Relaxed structures from a DFT study of rutile TiO2 with 2 Sc for Ti and 1 O vacancy in 8 formula units; lowest arrangement found, (101) film clamped to the lattice of SnO2

They can include metastable forms, forms that only their symmetry keeps from distorting, and reference structures, such as a clean host or a free molecule. Many lattices were held, and may come from another functional. Learned potentials proposed many of the starting structures, and made any amorphous part.

A crystal, started in the rutile structure (15 O, 2 Sc and 6 Ti atoms), relaxed in PBEsol while clamped as a (101) film:
23
Lattice="4.9043 4.9498 -0.1925 4.5921 -4.5898 -0.1925 -4.705 -0.2276 -5.8497" pbc="T T T"
Ti 2.189 -2.564 -4.973
O 3.863 0.954 -4.675
Ti 2.546 2.446 -4.656
O 1.039 -1.021 -4.544
O -0.9 0.815 -4.514
O 1.11 3.778 -4.547
Ti 5.089 0.396 -3.337
O 1.47 -3.247 -3.204
O 1.538 1.433 -3.203
O 3.379 3.273 -3.227
Ti 0.245 0.116 -3.136
O 5.65 -0.827 -1.981
O 3.696 -3.681 -1.903
O 3.878 0.993 -1.914
Ti 2.546 2.436 -1.801
O 0.962 -1.015 -1.742
Ti 2.155 -2.534 -1.461
Sc 4.67 -0.021 -0.312
O 6.251 1.603 -0.32
Sc 4.782 4.777 -0.301
O 3.153 -1.519 -0.183
O 1.476 1.436 -0.234
O 3.305 3.243 -0.239

A crystal, started in the rutile structure (15 O, 2 Sc and 6 Ti atoms), relaxed in r2SCAN+rVV10 while clamped as a (101) film:
23
Lattice="4.8692 4.9122 -0.1658 4.577 -4.5835 -0.1658 -4.6737 -0.2006 -5.9084" pbc="T T T"
Ti 2.193 -2.544 -4.983
O 3.837 0.939 -4.675
Ti 2.534 2.432 -4.665
O 1.045 -1.013 -4.565
O 1.093 3.753 -4.564
O -0.89 0.833 -4.541
Ti 5.051 0.373 -3.324
O 1.465 -3.237 -3.21
Ti 0.231 0.104 -3.15
O 1.524 1.423 -3.209
O 3.373 3.267 -3.23
O 5.619 -0.846 -1.96
O 3.684 -3.67 -1.888
O 3.845 0.972 -1.902
Ti 2.528 2.424 -1.8
O 0.973 -1.007 -1.748
Ti 2.156 -2.522 -1.46
Sc 4.654 -0.021 -0.285
O 6.212 1.577 -0.291
Sc 4.764 4.752 -0.274
O 3.146 -1.519 -0.156
O 1.466 1.424 -0.218
O 3.288 3.224 -0.237

A crystal, started in the rutile structure (15 O, 2 Sc and 6 Ti atoms), relaxed in LDA while clamped as a (101) film:
23
Lattice="4.8299 4.8816 -0.193 4.5563 -4.5687 -0.193 -4.629 -0.1954 -5.8084" pbc="T T T"
Ti 2.192 -2.541 -4.941
O 3.829 0.936 -4.649
Ti 2.521 2.414 -4.621
O 1.044 -1.016 -4.512
O -0.887 0.812 -4.487
O 1.104 3.747 -4.513
Ti 5.036 0.372 -3.317
O 1.482 -3.21 -3.186
O 1.522 1.416 -3.186
O 3.36 3.249 -3.202
Ti 0.227 0.091 -3.113
O 5.599 -0.844 -1.969
O 3.667 -3.666 -1.892
O 3.836 0.971 -1.908
Ti 2.509 2.402 -1.791
O 0.961 -1.014 -1.726
Ti 2.147 -2.518 -1.45
Sc 4.625 -0.032 -0.314
O 1.449 1.413 -0.25
O 6.166 1.557 -0.309
Sc 4.722 4.72 -0.301
O 3.131 -1.516 -0.181
O 3.263 3.202 -0.233
